Relaxed structures: I4/mcm Co2B(110) on P63/mmc Sr(10-10)

2 cells of Co2B(110) on 1 of Sr(10-10), with [001] along [1-210]; the film is strained by +2.2% and +0.8% in the plane and −1.6% along its normal. The learned potential PET-MAD placed the film on the substrate, for up to three pairs of terminations. DFT then relaxed up to 6 Å on each side of the interface, with the rest of the substrate held and the rest of the film rigid, and the same atoms of each slab alone.

The interface (16 B, 32 Co and 8 Sr atoms), relaxed in r2SCAN+rVV10:
56
Lattice="4.2755 0 0 0 7.1022 0 0 0 40.32" pbc="T T F"
Sr 2.14 5.324 7.044
Sr 0.001 1.772 8.237
Sr 0.002 5.329 10.682
Sr 2.138 1.776 11.926
Sr 2.138 5.327 14.394
Sr 0 1.766 15.371
Sr 0 5.258 18.657
Sr 2.138 1.698 18.809
Co 0.001 0.521 20.803
Co 0.001 2.886 20.801
Co 2.138 4.082 20.805
Co 2.138 6.427 20.809
Co 2.139 1.703 21.877
Co 0.001 5.254 21.864
B 1.065 3.477 22.452
B 3.212 3.477 22.452
B 1.065 7.031 22.453
B 3.212 7.031 22.453
Co 0.001 1.703 23.037
Co 2.139 5.253 23.039
Co 2.139 0.505 24.169
Co 2.139 2.901 24.169
Co 0.001 4.057 24.169
Co 0.001 6.451 24.169
Co 0.001 1.703 25.355
Co 2.138 5.254 25.358
B 1.07 3.478 25.897
B 3.207 3.478 25.897
B 1.07 7.03 25.897
B 3.207 7.03 25.897
Co 2.138 1.703 26.454
Co 0.001 5.254 26.454
Co 0.001 0.506 27.606
Co 0.001 2.899 27.606
Co 2.138 4.058 27.606
Co 2.138 6.451 27.606
Co 2.138 1.703 28.758
Co 0.001 5.254 28.758
B 1.07 3.478 29.315
B 3.207 3.478 29.315
B 1.07 7.03 29.315
B 3.207 7.03 29.315
Co 0.001 1.703 29.872
Co 2.138 5.254 29.872
Co 2.138 0.506 31.024
Co 2.138 2.899 31.024
Co 0.001 4.058 31.024
Co 0.001 6.451 31.024
Co 0.001 1.703 32.176
Co 2.138 5.254 32.176
B 1.07 3.478 32.733
B 3.207 3.478 32.733
B 1.07 7.03 32.733
B 3.207 7.03 32.733
Co 2.138 1.703 33.291
Co 0.001 5.254 33.291

The slab of P63/mmc Sr(10-10) alone (8 Sr atoms), relaxed in r2SCAN+rVV10:
8
Lattice="4.2755 0 0 0 7.1022 0 0 0 25.6" pbc="T T F"
Sr 2.14 5.324 6.693
Sr 0.001 1.772 7.887
Sr 0.002 5.329 10.332
Sr 2.138 1.776 11.575
Sr 2.138 5.327 14.044
Sr 4.275 1.777 15.286
Sr 0.002 5.324 17.719
Sr 2.142 1.772 18.907

The strained slab of I4/mcm Co2B(110) alone (16 B and 32 Co atoms), relaxed in r2SCAN+rVV10:
48
Lattice="4.2755 0 0 0 7.1022 0 0 0 25.6" pbc="T T F"
Co 0 0.512 6.594
Co 0 2.867 6.644
Co 2.138 4.09 6.644
Co 2.138 6.445 6.594
Co 2.138 1.685 7.528
Co 0 5.273 7.528
B 1.069 3.478 8.25
B 3.207 3.478 8.25
B 1.069 7.03 8.239
B 3.207 7.03 8.239
Co 0 1.7 8.807
Co 2.138 5.257 8.807
Co 2.138 0.505 9.938
Co 2.138 2.899 9.941
Co 0.001 4.058 9.942
Co 0.001 6.452 9.938
Co 0.001 1.702 11.126
Co 2.139 5.254 11.126
B 1.07 3.478 11.667
B 3.208 3.478 11.667
B 1.07 7.029 11.667
B 3.208 7.029 11.667
Co 2.139 1.703 12.224
Co 0.001 5.254 12.224
Co 0.001 0.506 13.376
Co 0.001 2.899 13.376
Co 2.139 4.058 13.376
Co 2.139 6.45 13.376
Co 2.139 1.703 14.527
Co 0.001 5.254 14.527
B 1.07 3.478 15.085
B 3.208 3.478 15.085
B 1.07 7.029 15.085
B 3.208 7.029 15.085
Co 0.001 1.703 15.642
Co 2.139 5.254 15.642
Co 2.139 0.506 16.794
Co 2.139 2.899 16.794
Co 0.001 4.058 16.794
Co 0.001 6.45 16.794
Co 0.001 1.703 17.946
Co 2.139 5.254 17.946
B 1.07 3.478 18.503
B 3.208 3.478 18.503
B 1.07 7.029 18.503
B 3.208 7.029 18.503
Co 2.139 1.703 19.061
Co 0.001 5.254 19.061

The interface (16 B, 32 Co and 8 Sr atoms), relaxed in r2SCAN+rVV10:
56
Lattice="4.2755 0 0 0 7.1022 0 0 0 40.32" pbc="T T F"
Sr 2.14 5.324 7.093
Sr 0.001 1.772 8.287
Sr 0.002 5.329 10.732
Sr 2.138 1.776 11.975
Sr 2.138 5.327 14.444
Sr 0.013 1.756 15.429
Sr 0.057 5.419 18.713
Sr 2.19 1.862 18.864
Co 0.059 1.504 20.835
Co 2.198 5.055 20.819
B 1.238 6.894 21.144
B 3.159 6.894 21.143
B 1.016 3.357 21.158
B 3.381 3.357 21.156
Co 2.198 1.591 21.847
Co 0.061 5.148 21.819
Co 0.062 0.333 22.962
Co 0.062 2.758 22.985
Co 2.2 3.884 22.964
Co 2.2 6.31 22.98
Co 2.2 1.555 24.149
Co 0.062 5.107 24.14
B 1.125 3.328 24.69
B 3.275 3.328 24.69
B 1.135 6.875 24.689
B 3.266 6.875 24.689
Co 0.063 1.545 25.242
Co 2.2 5.097 25.241
Co 2.2 0.354 26.418
Co 2.2 2.747 26.418
Co 0.062 3.905 26.418
Co 0.062 6.298 26.418
Co 0.062 1.55 27.569
Co 2.2 5.101 27.569
B 1.131 3.326 28.127
B 3.269 3.326 28.127
B 1.131 6.877 28.127
B 3.269 6.877 28.127
Co 2.2 1.55 28.684
Co 0.062 5.101 28.684
Co 0.062 0.354 29.836
Co 0.062 2.747 29.836
Co 2.2 3.905 29.836
Co 2.2 6.298 29.836
Co 2.2 1.55 30.987
Co 0.062 5.101 30.987
B 1.131 3.326 31.545
B 3.269 3.326 31.545
B 1.131 6.877 31.545
B 3.269 6.877 31.545
Co 0.062 1.55 32.102
Co 2.2 5.101 32.102
Co 2.2 0.354 33.254
Co 2.2 2.747 33.254
Co 0.062 3.905 33.254
Co 0.062 6.298 33.254

The strained slab of I4/mcm Co2B(110) alone (16 B and 32 Co atoms), relaxed in r2SCAN+rVV10:
48
Lattice="4.2755 0 0 0 7.1022 0 0 0 25.6" pbc="T T F"
Co 0.076 1.552 6.59
Co 2.214 5.105 6.59
B 1.148 3.332 7.084
B 3.286 3.325 7.084
B 1.128 6.881 7.087
B 3.265 6.878 7.087
Co 2.206 1.554 7.575
Co 0.068 5.103 7.575
Co 0.053 0.342 8.799
Co 0.079 2.763 8.799
Co 2.217 3.894 8.799
Co 2.191 6.315 8.799
Co 2.2 1.553 9.93
Co 0.063 5.104 9.93
B 1.132 3.329 10.511
B 3.269 3.328 10.511
B 1.132 6.88 10.511
B 3.27 6.879 10.511
Co 0.063 1.552 11.051
Co 2.2 5.105 11.051
Co 2.202 0.356 12.224
Co 2.202 2.749 12.224
Co 0.064 3.908 12.224
Co 0.064 6.3 12.224
Co 0.064 1.553 13.376
Co 2.202 5.104 13.376
B 1.133 3.328 13.933
B 3.27 3.328 13.933
B 1.133 6.88 13.933
B 3.27 6.88 13.933
Co 2.202 1.553 14.491
Co 0.064 5.104 14.491
Co 0.064 0.356 15.642
Co 0.064 2.749 15.642
Co 2.202 3.908 15.642
Co 2.202 6.3 15.642
Co 2.202 1.553 16.794
Co 0.064 5.104 16.794
B 1.133 3.328 17.352
B 3.27 3.328 17.352
B 1.133 6.88 17.352
B 3.27 6.88 17.352
Co 0.064 1.553 17.909
Co 2.202 5.104 17.909
Co 2.202 0.356 19.061
Co 2.202 2.749 19.061
Co 0.064 3.908 19.061
Co 0.064 6.3 19.061
